Relaxed surfaces of MoCr2O6 (P42/mnm)

Miller indices refer to the conventional cell with roughly a = 4.6 Å, c = 8.8 Å. A slab's termination, or an adsorbate's site, needn't be the most stable one. Unless it was free, the lattice is the bulk crystal's, which may come from another functional.

A (110) slab with OH added as an adsorbate (12 Cr, 1 H, 6 Mo and 37 O atoms, net moment 2.9 μB), relaxed in r2SCAN+U with the first 18 atoms held:
56
Lattice="6.48 0 0 0 8.8518 0 0 0 23.6508" pbc="T T F"
O 6.478 2.971 6.028
O 6.469 5.845 6.099
O 6.469 8.705 6.121
O 1.978 1.413 7.134
O 4.481 1.41 7.114
Mo 6.472 4.371 7.112
O 1.98 4.395 7.199
O 4.483 4.392 7.188
O 1.995 7.369 7.224
O 4.473 7.366 7.24
Cr 6.471 1.436 7.273
Cr 6.472 7.4 7.254
Cr 3.23 2.918 7.37
Cr 3.233 5.847 7.417
Mo 3.233 8.836 7.541
O 6.469 3.018 8.58
O 6.474 5.888 8.582
O 6.471 8.847 8.636
O 3.235 0.031 9.325
O 3.237 2.928 9.258
O 3.232 5.885 9.305
Cr 6.478 5.863 10.517
Cr 3.227 7.338 10.541
Mo 6.468 8.85 10.523
O 1.271 1.418 10.566
O 5.189 1.413 10.571
Cr 3.227 1.565 10.592
Cr 6.474 2.964 10.573
O 1.323 4.405 10.588
Mo 3.24 4.387 10.577
O 5.149 4.412 10.58
O 1.266 7.433 10.564
O 5.198 7.437 10.576
O 3.226 5.93 11.838
O 3.205 8.849 11.819
O 3.248 2.925 11.96
O 0.004 0.013 12.497
O 6.472 2.937 12.541
O 6.469 5.821 12.558
Mo 3.226 0.053 13.589
Cr 3.21 5.944 13.688
O 4.479 1.386 13.799
Cr 6.472 1.46 13.803
Cr 6.469 7.46 13.826
O 1.974 1.416 13.883
Cr 3.173 3.047 13.905
O 1.979 4.45 13.885
O 4.455 4.494 13.91
O 1.986 7.502 13.949
O 4.451 7.501 13.941
Mo 6.413 4.52 13.995
O 6.451 0.153 14.974
O 6.435 3.027 14.99
O 0.003 5.897 15.102
O 3.363 2.799 15.664
H 4.122 3.258 16.05

A (110) slab with O added as an adsorbate (12 Cr, 6 Mo and 37 O atoms, net moment 2 μB), relaxed in r2SCAN+U with the first 18 atoms held:
55
Lattice="6.48 0 0 0 8.8518 0 0 0 23.6508" pbc="T T F"
O 6.478 2.971 6.028
O 6.469 5.845 6.099
O 6.469 8.705 6.121
O 1.978 1.413 7.134
O 4.481 1.41 7.114
Mo 6.472 4.371 7.112
O 1.98 4.395 7.199
O 4.483 4.392 7.188
O 1.995 7.369 7.224
O 4.473 7.366 7.24
Cr 6.471 1.436 7.273
Cr 6.472 7.4 7.254
Cr 3.23 2.918 7.37
Cr 3.233 5.847 7.417
Mo 3.233 8.836 7.541
O 6.469 3.018 8.58
O 6.474 5.888 8.582
O 6.471 8.847 8.636
O 3.199 2.897 9.246
O 3.192 0.014 9.327
O 3.195 5.941 9.296
O 5.176 1.427 10.514
Cr 6.437 2.968 10.544
Mo 3.215 4.411 10.495
O 5.15 4.406 10.463
Cr 6.441 5.866 10.502
O 5.167 7.445 10.546
Mo 6.436 8.835 10.525
O 1.222 1.44 10.588
Cr 3.203 1.504 10.622
O 1.282 4.403 10.573
O 1.237 7.447 10.613
Cr 3.205 7.386 10.623
O 3.331 2.972 11.839
O 3.298 5.89 11.793
O 3.221 0.02 11.93
O 6.316 2.969 12.418
O 6.35 0.02 12.497
O 6.325 5.834 12.546
O 1.897 1.588 13.524
Cr 3.21 5.906 13.635
O 1.908 7.32 13.555
Cr 6.426 1.551 13.678
Cr 3.198 3 13.676
Mo 3.022 0.033 13.816
O 1.935 4.46 13.798
Cr 6.439 7.419 13.768
O 4.389 1.376 14.048
O 4.462 4.454 13.998
Mo 6.426 4.569 14.016
O 4.387 7.531 14.062
O 0.019 3.034 14.922
O 0.463 0.073 15.053
O 0.021 5.935 15.116
O 1.843 0.055 15.385

A (110) slab with O added as an adsorbate (12 Cr, 6 Mo and 37 O atoms, net moment 4 μB), relaxed in r2SCAN+U with the first 18 atoms held:
55
Lattice="6.48 0 0 0 8.8518 0 0 0 23.6508" pbc="T T F"
O 6.478 2.971 6.028
O 6.469 5.845 6.099
O 6.469 8.705 6.121
O 1.978 1.413 7.134
O 4.481 1.41 7.114
Mo 6.472 4.371 7.112
O 1.98 4.395 7.199
O 4.483 4.392 7.188
O 1.995 7.369 7.224
O 4.473 7.366 7.24
Cr 6.471 1.436 7.273
Cr 6.472 7.4 7.254
Cr 3.23 2.918 7.37
Cr 3.233 5.847 7.417
Mo 3.233 8.836 7.541
O 6.469 3.018 8.58
O 6.474 5.888 8.582
O 6.471 8.847 8.636
O 3.235 0.033 9.326
O 3.237 2.929 9.259
O 3.23 5.876 9.308
Mo 6.472 0.001 10.513
Cr 6.476 5.865 10.511
Cr 3.233 7.332 10.529
O 1.272 1.419 10.568
O 5.192 1.418 10.569
Cr 3.232 1.575 10.594
Cr 6.471 2.968 10.567
O 1.319 4.411 10.587
Mo 3.233 4.371 10.594
O 5.146 4.414 10.586
O 1.269 7.438 10.569
O 5.201 7.438 10.573
O 3.229 5.932 11.839
O 3.233 8.848 11.814
O 3.236 2.918 11.973
O 6.479 0.02 12.5
O 6.469 2.948 12.537
O 6.477 5.821 12.558
Mo 3.24 0.056 13.576
Cr 3.236 5.955 13.68
O 1.992 1.43 13.84
O 4.474 1.427 13.847
Cr 0.004 1.467 13.795
Cr 6.479 7.465 13.822
O 2.008 4.468 13.886
O 4.459 4.466 13.88
O 4.472 7.514 13.933
Cr 3.233 3.069 14.03
Mo 6.474 4.512 13.988
O 2.004 7.518 13.95
O 6.473 0.159 14.968
O -0.001 3.029 14.984
O 6.466 5.895 15.09
O 3.235 2.852 15.573

A (110) slab with O2H added as an adsorbate (12 Cr, 1 H, 6 Mo and 38 O atoms, net moment 2.5 μB), relaxed in r2SCAN+U with the first 18 atoms held:
57
Lattice="6.48 0 0 0 8.8518 0 0 0 23.6508" pbc="T T F"
O 6.478 2.971 6.028
O 6.469 5.845 6.099
O 6.469 8.705 6.121
O 1.978 1.413 7.134
O 4.481 1.41 7.114
Mo 6.472 4.371 7.112
O 1.98 4.395 7.199
O 4.483 4.392 7.188
O 1.995 7.369 7.224
O 4.473 7.366 7.24
Cr 6.471 1.436 7.273
Cr 6.472 7.4 7.254
Cr 3.23 2.918 7.37
Cr 3.233 5.847 7.417
Mo 3.233 8.836 7.541
O 6.469 3.018 8.58
O 6.474 5.888 8.582
O 6.471 8.847 8.636
O 3.229 0.019 9.317
O 3.229 2.932 9.255
O 3.224 5.899 9.306
O 5.184 1.41 10.547
Cr 6.47 5.868 10.524
Mo 6.469 8.848 10.535
O 1.272 1.409 10.561
Cr 3.229 1.556 10.58
Cr 6.466 2.957 10.572
O 1.312 4.403 10.59
Mo 3.229 4.402 10.583
O 5.144 4.407 10.577
Cr 3.232 7.342 10.562
O 1.267 7.44 10.574
O 5.196 7.438 10.563
O 3.245 0.009 11.847
O 3.234 5.947 11.847
O 3.242 2.898 11.916
O 6.455 0.018 12.503
O 6.449 2.879 12.512
O 6.449 5.867 12.528
Mo 3.244 0.025 13.623
O 1.922 4.442 13.657
O 4.504 4.447 13.732
Cr 3.207 5.866 13.742
Cr 0.002 1.459 13.822
Cr 3.207 3.045 13.846
Cr 6.47 7.46 13.833
O 1.99 1.409 13.919
Mo 6.449 4.524 13.946
O 4.441 1.419 13.966
O 1.99 7.504 13.967
O 4.456 7.486 13.972
O 6.463 0.145 14.989
O 0.006 3.047 14.959
O 0.022 5.879 15.087
O 3.112 3.446 15.684
O 3.173 4.872 15.855
H 2.43 5.014 16.465

A (110) slab with O2H added as an adsorbate (12 Cr, 1 H, 6 Mo and 38 O atoms, net moment 2.7 μB), relaxed in r2SCAN+U with the first 18 atoms held:
57
Lattice="6.48 0 0 0 8.8518 0 0 0 23.6508" pbc="T T F"
O 6.478 2.971 6.028
O 6.469 5.845 6.099
O 6.469 8.705 6.121
O 1.978 1.413 7.134
O 4.481 1.41 7.114
Mo 6.472 4.371 7.112
O 1.98 4.395 7.199
O 4.483 4.392 7.188
O 1.995 7.369 7.224
O 4.473 7.366 7.24
Cr 6.471 1.436 7.273
Cr 6.472 7.4 7.254
Cr 3.23 2.918 7.37
Cr 3.233 5.847 7.417
Mo 3.233 8.836 7.541
O 6.469 3.018 8.58
O 6.474 5.888 8.582
O 6.471 8.847 8.636
O 3.234 0.028 9.323
O 3.236 2.924 9.255
O 3.23 5.893 9.3
Cr 6.474 5.862 10.524
Cr 3.234 7.338 10.544
Mo 6.474 8.847 10.53
O 1.273 1.413 10.568
O 5.189 1.412 10.568
Cr 3.233 1.56 10.59
Cr 6.47 2.962 10.58
O 1.316 4.407 10.58
Mo 3.232 4.391 10.569
O 5.147 4.41 10.579
O 1.269 7.434 10.568
O 5.199 7.434 10.572
O 3.229 5.927 11.833
O 3.232 8.843 11.829
O 3.234 2.94 11.936
O 6.477 0.01 12.498
O 6.467 2.92 12.537
O 6.472 5.825 12.567
Mo 3.237 0.021 13.601
Cr 3.23 5.899 13.685
Cr 0.003 1.464 13.802
Cr 6.474 7.46 13.837
O 1.986 1.403 13.856
O 4.47 1.4 13.862
Cr 3.226 2.98 13.869
O 1.979 4.466 13.905
O 4.478 4.464 13.9
O 4.47 7.49 13.941
Mo 6.468 4.53 14.018
O 1.997 7.497 13.961
O 6.465 0.152 14.982
O 6.477 3.023 14.988
O 6.463 5.909 15.125
O 3.253 2.947 15.752
O 3.211 1.67 16.29
H 3.332 1.854 17.233

A (110) slab with O2H added as an adsorbate (12 Cr, 1 H, 6 Mo and 38 O atoms, net moment 3 μB), relaxed in r2SCAN+U with the first 18 atoms held:
57
Lattice="6.48 0 0 0 8.8518 0 0 0 23.6508" pbc="T T F"
O 6.478 2.971 6.028
O 6.469 5.845 6.099
O 6.469 8.705 6.121
O 1.978 1.413 7.134
O 4.481 1.41 7.114
Mo 6.472 4.371 7.112
O 1.98 4.395 7.199
O 4.483 4.392 7.188
O 1.995 7.369 7.224
O 4.473 7.366 7.24
Cr 6.471 1.436 7.273
Cr 6.472 7.4 7.254
Cr 3.23 2.918 7.37
Cr 3.233 5.847 7.417
Mo 3.233 8.836 7.541
O 6.469 3.018 8.58
O 6.474 5.888 8.582
O 6.471 8.847 8.636
O 3.246 0.04 9.327
O 3.253 2.927 9.265
O 3.25 5.875 9.306
O 1.283 1.422 10.544
Cr -0.001 5.863 10.504
Cr 3.238 7.335 10.528
O 1.275 7.426 10.542
Mo 0.006 8.849 10.514
O 5.2 1.407 10.597
Cr 3.234 1.568 10.602
Cr 0.007 2.961 10.57
O 1.329 4.413 10.577
Mo 3.244 4.379 10.593
O 5.16 4.406 10.593
O 5.207 7.447 10.59
O 3.25 5.935 11.832
O 3.175 8.84 11.816
O 3.243 2.945 11.995
O 0.094 0.014 12.498
O 0.063 2.918 12.522
O 0.019 5.834 12.553
Mo 3.248 0.015 13.581
O 4.547 1.381 13.709
Cr 3.305 5.905 13.677
Cr 0.042 1.47 13.779
O 2.026 4.457 13.792
Cr 0.037 7.481 13.84
Cr 3.336 2.989 13.946
O 4.553 4.467 13.865
O 4.518 7.509 13.926
O 2.084 1.407 14.001
Mo 0.093 4.556 13.971
O 2.048 7.472 13.962
O 0.013 0.163 14.974
O 6.444 3.042 14.984
O 0.046 5.903 15.109
O 3.977 2.545 15.84
H 4.862 3.011 15.849
O 2.956 3.488 15.754

A (110) slab with O2H added as an adsorbate (12 Cr, 1 H, 6 Mo and 38 O atoms, net moment 3 μB), relaxed in r2SCAN+U with the first 18 atoms held:
57
Lattice="6.48 0 0 0 8.8518 0 0 0 23.6508" pbc="T T F"
O 6.478 2.971 6.028
O 6.469 5.845 6.099
O 6.469 8.705 6.121
O 1.978 1.413 7.134
O 4.481 1.41 7.114
Mo 6.472 4.371 7.112
O 1.98 4.395 7.199
O 4.483 4.392 7.188
O 1.995 7.369 7.224
O 4.473 7.366 7.24
Cr 6.471 1.436 7.273
Cr 6.472 7.4 7.254
Cr 3.23 2.918 7.37
Cr 3.233 5.847 7.417
Mo 3.233 8.836 7.541
O 6.469 3.018 8.58
O 6.474 5.888 8.582
O 6.471 8.847 8.636
O 3.241 0.041 9.327
O 3.246 2.926 9.266
O 3.241 5.873 9.306
O 1.277 1.42 10.55
Cr 6.471 5.863 10.508
Cr 3.233 7.334 10.526
O 1.269 7.426 10.548
Mo 0.002 8.849 10.513
O 5.193 1.407 10.589
Cr 3.229 1.569 10.604
Cr 6.478 2.961 10.572
O 1.323 4.412 10.582
Mo 3.236 4.378 10.594
O 5.152 4.405 10.589
O 5.2 7.446 10.582
O 3.25 5.935 11.829
O 3.176 8.837 11.812
O 3.241 2.943 12.001
O 0.073 0.014 12.499
O 0.04 2.919 12.519
O 0.001 5.833 12.552
Mo 3.24 0.012 13.576
O 4.534 1.383 13.718
Cr 3.292 5.902 13.675
Cr 0.033 1.469 13.778
O 2.015 4.459 13.778
Cr 0.026 7.475 13.834
O 4.539 4.467 13.892
O 4.506 7.507 13.93
O 2.073 1.401 13.99
Cr 3.319 2.99 13.95
Mo 0.081 4.549 13.977
O 2.036 7.472 13.952
O 0.003 0.162 14.972
O 6.442 3.042 14.984
O 0.042 5.902 15.108
O 2.872 3.466 15.751
O 3.932 2.564 15.858
H 4.776 3.08 15.923

A (110) slab with O2H added as an adsorbate (12 Cr, 1 H, 6 Mo and 38 O atoms, net moment 1 μB), relaxed in r2SCAN+U with the first 18 atoms held:
57
Lattice="6.48 0 0 0 8.8518 0 0 0 23.6508" pbc="T T F"
O 6.478 2.971 6.028
O 6.469 5.845 6.099
O 6.469 8.705 6.121
O 1.978 1.413 7.134
O 4.481 1.41 7.114
Mo 6.472 4.371 7.112
O 1.98 4.395 7.199
O 4.483 4.392 7.188
O 1.995 7.369 7.224
O 4.473 7.366 7.24
Cr 6.471 1.436 7.273
Cr 6.472 7.4 7.254
Cr 3.23 2.918 7.37
Cr 3.233 5.847 7.417
Mo 3.233 8.836 7.541
O 6.469 3.018 8.58
O 6.474 5.888 8.582
O 6.471 8.847 8.636
O 3.228 0.018 9.327
O 3.229 2.926 9.254
O 3.221 5.895 9.308
Mo 6.466 0.001 10.517
Cr 6.473 5.865 10.501
O 1.266 1.414 10.579
O 5.187 1.417 10.56
Cr 3.228 1.554 10.576
Cr 6.462 2.968 10.578
O 1.309 4.417 10.583
Mo 3.228 4.384 10.574
O 5.147 4.422 10.571
Cr 3.231 7.336 10.551
O 1.266 7.442 10.587
O 5.198 7.436 10.572
O 3.252 0.005 11.839
O 3.235 2.941 11.917
O 3.235 5.923 11.85
O 6.44 0.02 12.513
O 6.438 2.926 12.559
O 6.451 5.818 12.573
Mo 3.245 0.024 13.605
Cr 3.204 5.905 13.704
Cr 6.471 1.464 13.811
Cr 3.177 2.991 13.849
O 1.966 1.387 13.884
O 1.946 4.485 13.911
Cr 6.466 7.485 13.85
O 4.439 1.405 13.964
O 4.466 4.453 13.96
Mo 6.42 4.564 13.993
O 1.986 7.503 13.956
O 4.455 7.487 13.967
O 6.463 0.155 14.998
O 0.079 3.02 15.034
O 6.462 5.907 15.129
H 1.195 2.909 15.9
O 3.149 2.941 15.921
O 2.019 2.889 16.586

A (110) slab with O2H added as an adsorbate (12 Cr, 1 H, 6 Mo and 38 O atoms, net moment 2.5 μB), relaxed in r2SCAN+U with the first 18 atoms held:
57
Lattice="6.48 0 0 0 8.8518 0 0 0 23.6508" pbc="T T F"
O 6.478 2.971 6.028
O 6.469 5.845 6.099
O 6.469 8.705 6.121
O 1.978 1.413 7.134
O 4.481 1.41 7.114
Mo 6.472 4.371 7.112
O 1.98 4.395 7.199
O 4.483 4.392 7.188
O 1.995 7.369 7.224
O 4.473 7.366 7.24
Cr 6.471 1.436 7.273
Cr 6.472 7.4 7.254
Cr 3.23 2.918 7.37
Cr 3.233 5.847 7.417
Mo 3.233 8.836 7.541
O 6.469 3.018 8.58
O 6.474 5.888 8.582
O 6.471 8.847 8.636
O 3.245 0.023 9.321
O 3.251 2.916 9.256
O 3.246 5.904 9.296
Cr 0.007 5.864 10.525
O 1.275 7.427 10.547
Mo 0.002 8.843 10.533
O 1.279 1.417 10.551
O 5.201 1.41 10.583
Cr 3.237 1.546 10.606
Cr 0.007 2.968 10.569
O 1.326 4.413 10.552
Mo 3.246 4.399 10.559
O 5.16 4.411 10.579
Cr 3.235 7.344 10.568
O 5.206 7.437 10.588
O 3.226 5.918 11.843
O 3.194 8.825 11.846
O 3.217 2.959 11.914
O 0.044 2.952 12.499
O 0.055 8.845 12.482
O 0.039 5.826 12.575
Mo 3.265 0.058 13.646
O 4.547 1.429 13.567
Cr 0.022 1.481 13.738
Cr 3.246 5.895 13.706
O 1.984 1.415 13.807
Cr 3.268 2.945 13.843
Cr 0.019 7.469 13.845
O 4.505 4.455 13.907
O 4.487 7.49 13.932
O 2.024 4.422 13.977
Mo 0.007 4.534 14.026
O 2.023 7.501 13.975
O 6.389 0.2 14.961
O 6.47 3.005 14.953
O 0.006 5.912 15.128
O 3.58 2.476 15.657
O 3.595 1.055 15.839
H 4.54 0.903 16.066

A (110) slab with O2H added as an adsorbate (12 Cr, 1 H, 6 Mo and 38 O atoms, net moment 3 μB), relaxed in r2SCAN+U with the first 18 atoms held:
57
Lattice="6.48 0 0 0 8.8518 0 0 0 23.6508" pbc="T T F"
O 6.478 2.971 6.028
O 6.469 5.845 6.099
O 6.469 8.705 6.121
O 1.978 1.413 7.134
O 4.481 1.41 7.114
Mo 6.472 4.371 7.112
O 1.98 4.395 7.199
O 4.483 4.392 7.188
O 1.995 7.369 7.224
O 4.473 7.366 7.24
Cr 6.471 1.436 7.273
Cr 6.472 7.4 7.254
Cr 3.23 2.918 7.37
Cr 3.233 5.847 7.417
Mo 3.233 8.836 7.541
O 6.469 3.018 8.58
O 6.474 5.888 8.582
O 6.471 8.847 8.636
O 3.23 0.023 9.327
O 3.23 2.928 9.255
O 3.223 5.892 9.308
Mo 6.468 0 10.515
Cr 6.474 5.865 10.499
Cr 3.232 7.335 10.546
O 1.267 1.414 10.577
O 5.189 1.416 10.56
Cr 3.229 1.56 10.579
Cr 6.463 2.967 10.577
O 1.31 4.416 10.583
Mo 3.229 4.381 10.581
O 5.148 4.422 10.573
O 1.267 7.441 10.582
O 5.199 7.436 10.571
O 3.249 0.003 11.833
O 3.235 5.924 11.848
O 3.238 2.941 11.93
O 6.447 0.021 12.512
O 6.44 2.93 12.553
O 6.457 5.819 12.57
Mo 3.247 0.027 13.599
Cr 3.203 5.911 13.7
Cr 6.473 1.469 13.803
Cr 6.469 7.49 13.85
O 1.969 1.394 13.882
O 4.444 1.405 13.941
Cr 3.175 2.997 13.883
O 1.946 4.487 13.905
O 4.47 4.461 13.942
Mo 6.418 4.57 13.988
O 1.986 7.505 13.955
O 4.456 7.49 13.963
O 6.46 0.16 14.994
O 0.07 3.025 15.027
O 6.463 5.911 15.127
O 3.161 2.939 15.833
H 1.204 2.897 15.874
O 2.047 2.833 16.529

A (110) slab with O2H added as an adsorbate (12 Cr, 1 H, 6 Mo and 38 O atoms, net moment 1 μB), relaxed in r2SCAN+U with the first 18 atoms held:
57
Lattice="6.48 0 0 0 8.8518 0 0 0 23.6508" pbc="T T F"
O 6.478 2.971 6.028
O 6.469 5.845 6.099
O 6.469 8.705 6.121
O 1.978 1.413 7.134
O 4.481 1.41 7.114
Mo 6.472 4.371 7.112
O 1.98 4.395 7.199
O 4.483 4.392 7.188
O 1.995 7.369 7.224
O 4.473 7.366 7.24
Cr 6.471 1.436 7.273
Cr 6.472 7.4 7.254
Cr 3.23 2.918 7.37
Cr 3.233 5.847 7.417
Mo 3.233 8.836 7.541
O 6.469 3.018 8.58
O 6.474 5.888 8.582
O 6.471 8.847 8.636
O 3.246 0.004 9.332
O 3.251 2.981 9.281
O 3.246 5.849 9.307
O 1.284 1.422 10.542
O 1.327 4.434 10.543
Cr 0.004 5.874 10.521
O 1.283 7.423 10.55
Mo 0.005 8.846 10.533
O 5.202 1.417 10.574
Cr 3.241 1.512 10.593
Cr 0.008 2.975 10.574
Mo 3.242 4.395 10.591
O 5.157 4.428 10.577
Cr 3.238 7.33 10.588
O 5.203 7.432 10.588
O 3.211 8.829 11.835
O 3.215 3.035 11.851
O 3.227 5.859 11.865
O 0.054 0.001 12.465
O 0.053 2.973 12.507
O 0.041 5.831 12.577
O 4.56 1.445 13.547
Mo 3.266 0.083 13.674
Cr 0.017 1.5 13.733
O 1.978 1.413 13.773
Cr 3.259 5.902 13.755
Cr 0.02 7.476 13.837
Cr 3.295 2.947 13.917
O 4.491 7.493 13.921
O 2.026 4.463 14.03
O 4.517 4.476 13.953
Mo 0.037 4.551 14.044
O 2.031 7.504 13.96
O 6.389 0.208 14.944
O 6.476 3.012 14.952
O 0.001 5.945 15.131
O 3.47 2.346 15.739
O 3.573 0.891 15.774
H 4.53 0.769 15.963

A (110) slab (12 Cr, 6 Mo and 36 O atoms, net moment 2 μB), relaxed in r2SCAN+U with the first 18 atoms held:
54
Lattice="6.48 0 0 0 8.8518 0 0 0 23.6508" pbc="T T F"
O 6.478 2.971 6.028
O 6.469 5.845 6.099
O 6.469 8.705 6.121
O 1.978 1.413 7.134
O 4.481 1.41 7.114
Mo 6.472 4.371 7.112
O 1.98 4.395 7.199
O 4.483 4.392 7.188
O 1.995 7.369 7.224
O 4.473 7.366 7.24
Cr 6.471 1.436 7.273
Cr 6.472 7.4 7.254
Cr 3.23 2.918 7.37
Cr 3.233 5.847 7.417
Mo 3.233 8.836 7.541
O 6.469 3.018 8.58
O 6.474 5.888 8.582
O 6.471 8.847 8.636
O 3.232 0.017 9.328
O 3.233 2.93 9.251
O 3.225 5.909 9.306
Cr 6.473 5.864 10.523
Mo 6.47 8.85 10.522
O 1.27 1.415 10.569
O 5.188 1.415 10.564
Cr 3.229 1.546 10.562
Cr 6.468 2.966 10.581
O 1.315 4.415 10.58
Mo 3.23 4.405 10.553
O 5.144 4.418 10.576
Cr 3.231 7.344 10.559
O 1.268 7.44 10.584
O 5.197 7.439 10.583
O 3.237 0.016 11.846
O 3.227 5.927 11.849
O 3.233 2.937 11.895
O 6.469 0.023 12.512
O 6.46 2.925 12.556
O 6.471 5.817 12.582
Mo 3.241 0.028 13.613
Cr 3.22 3.003 13.745
Cr 3.226 5.908 13.705
Cr 0.003 1.467 13.823
Cr 6.474 7.468 13.843
O 1.996 1.418 13.934
O 4.45 1.42 13.962
O 1.986 4.464 13.956
O 4.465 4.46 13.954
Mo 6.462 4.534 14.036
O 1.998 7.512 13.972
O 4.468 7.5 13.955
O 6.463 0.15 14.996
O 6.477 3.03 15.009
O 6.463 5.914 15.135

A (110) slab with OH added as an adsorbate (12 Cr, 1 H, 6 Mo and 37 O atoms, net moment 1 μB), relaxed in r2SCAN+U with the first 18 atoms held:
56
Lattice="6.48 0 0 0 8.8518 0 0 0 23.6508" pbc="T T F"
O 6.478 2.971 6.028
O 6.469 5.845 6.099
O 6.469 8.705 6.121
O 1.978 1.413 7.134
O 4.481 1.41 7.114
Mo 6.472 4.371 7.112
O 1.98 4.395 7.199
O 4.483 4.392 7.188
O 1.995 7.369 7.224
O 4.473 7.366 7.24
Cr 6.471 1.436 7.273
Cr 6.472 7.4 7.254
Cr 3.23 2.918 7.37
Cr 3.233 5.847 7.417
Mo 3.233 8.836 7.541
O 6.469 3.018 8.58
O 6.474 5.888 8.582
O 6.471 8.847 8.636
O 3.231 2.903 9.227
O 3.23 0.02 9.286
O 3.226 5.935 9.276
O 5.2 1.424 10.547
O 1.299 4.411 10.53
Mo 3.228 4.412 10.493
O 5.16 4.412 10.522
Cr 6.47 5.868 10.523
O 1.255 1.422 10.556
Cr 6.465 2.96 10.565
O 1.259 7.442 10.586
O 5.2 7.44 10.579
Mo 6.468 8.844 10.578
Cr 3.229 1.472 10.684
Cr 3.23 7.422 10.687
O 3.239 2.967 11.845
O 3.232 5.898 11.796
O 3.238 0.022 11.888
O 6.454 0.036 12.498
O 6.466 2.936 12.454
O 6.459 5.836 12.549
Cr 3.221 5.936 13.64
Cr 6.478 1.571 13.702
Cr 3.215 2.989 13.692
O 1.945 1.494 13.828
Cr 0.002 7.44 13.792
O 1.969 7.439 13.847
O 4.496 1.487 13.867
O 1.956 4.468 13.881
O 4.495 4.464 13.893
O 4.484 7.44 13.898
Mo 6.459 4.593 14.039
Mo 3.247 0.034 14.133
O 0.002 3.054 14.946
O 6.453 0.113 15.035
O 6.477 5.949 15.148
H 0.621 0.14 15.748
O 3.107 0.076 15.818

A (110) slab with O added as an adsorbate (12 Cr, 6 Mo and 37 O atoms, net moment 2 μB), relaxed in r2SCAN+U with the first 18 atoms held:
55
Lattice="6.48 0 0 0 8.8518 0 0 0 23.6508" pbc="T T F"
O 6.478 2.971 6.028
O 6.469 5.845 6.099
O 6.469 8.705 6.121
O 1.978 1.413 7.134
O 4.481 1.41 7.114
Mo 6.472 4.371 7.112
O 1.98 4.395 7.199
O 4.483 4.392 7.188
O 1.995 7.369 7.224
O 4.473 7.366 7.24
Cr 6.471 1.436 7.273
Cr 6.472 7.4 7.254
Cr 3.23 2.918 7.37
Cr 3.233 5.847 7.417
Mo 3.233 8.836 7.541
O 6.469 3.018 8.58
O 6.474 5.888 8.582
O 6.471 8.847 8.636
O 3.235 0.003 9.321
O 3.236 2.912 9.254
O 3.229 5.982 9.3
Mo 6.473 0.009 10.52
O 1.27 1.406 10.54
O 5.195 1.406 10.538
Cr 6.47 2.955 10.542
O 1.308 4.416 10.542
Mo 3.23 4.41 10.511
O 5.155 4.419 10.541
Cr 6.474 5.867 10.501
Cr 3.232 1.475 10.621
O 1.275 7.43 10.576
O 5.195 7.428 10.58
Cr 3.235 7.427 10.669
O 3.235 2.953 11.834
O 3.228 5.921 11.81
O 3.231 8.773 11.836
O 6.472 0.051 12.48
O 6.473 2.792 12.472
O 6.474 5.818 12.556
Cr 3.231 2.981 13.674
Cr 3.232 5.939 13.655
Cr 6.474 7.46 13.745
Cr 6.479 1.535 13.829
O 1.984 1.478 13.868
O 4.477 1.474 13.862
O 1.955 4.46 13.891
O 4.511 4.459 13.881
O 4.493 7.448 13.899
O 1.973 7.452 13.899
Mo 6.472 4.592 14.026
Mo 3.238 0.025 14.234
O 6.475 0.218 14.867
O 6.474 3.01 14.944
O 6.468 5.938 15.127
O 3.239 0.043 15.908

A (110) slab with O added as an adsorbate (12 Cr, 6 Mo and 37 O atoms, net moment 2 μB), relaxed in r2SCAN+U with the first 18 atoms held:
55
Lattice="6.48 0 0 0 8.8518 0 0 0 23.6508" pbc="T T F"
O 6.478 2.971 6.028
O 6.469 5.845 6.099
O 6.469 8.705 6.121
O 1.978 1.413 7.134
O 4.481 1.41 7.114
Mo 6.472 4.371 7.112
O 1.98 4.395 7.199
O 4.483 4.392 7.188
O 1.995 7.369 7.224
O 4.473 7.366 7.24
Cr 6.471 1.436 7.273
Cr 6.472 7.4 7.254
Cr 3.23 2.918 7.37
Cr 3.233 5.847 7.417
Mo 3.233 8.836 7.541
O 6.469 3.018 8.58
O 6.474 5.888 8.582
O 6.471 8.847 8.636
O 3.234 0.007 9.328
O 3.237 2.981 9.272
O 3.23 5.881 9.316
Mo 6.473 0.006 10.533
O 1.269 1.422 10.54
O 5.194 1.423 10.54
O 1.307 4.411 10.536
Mo 3.232 4.414 10.479
O 5.158 4.412 10.536
Cr 6.474 5.875 10.505
Cr 6.471 2.952 10.55
O 1.26 7.435 10.601
O 5.209 7.435 10.606
Cr 3.232 1.456 10.685
Cr 3.234 7.422 10.698
O 3.234 3.042 11.84
O 3.229 5.84 11.827
O 3.234 0.025 11.896
O 6.477 0.09 12.487
O 6.475 2.814 12.488
O 6.476 5.819 12.56
Cr 3.234 3.016 13.694
Cr 3.234 5.957 13.672
Cr 6.478 7.481 13.736
Cr 0.004 1.567 13.838
O 1.981 1.532 13.874
O 4.486 1.53 13.87
O 1.961 4.485 13.928
O 4.511 4.484 13.919
O 1.975 7.461 13.872
O 4.497 7.457 13.874
Mo 6.475 4.614 14.044
Mo 3.243 0.054 14.16
O 6.477 0.243 14.859
O 0.001 3.036 14.963
O 6.471 5.966 15.135
O 3.239 0.057 15.84
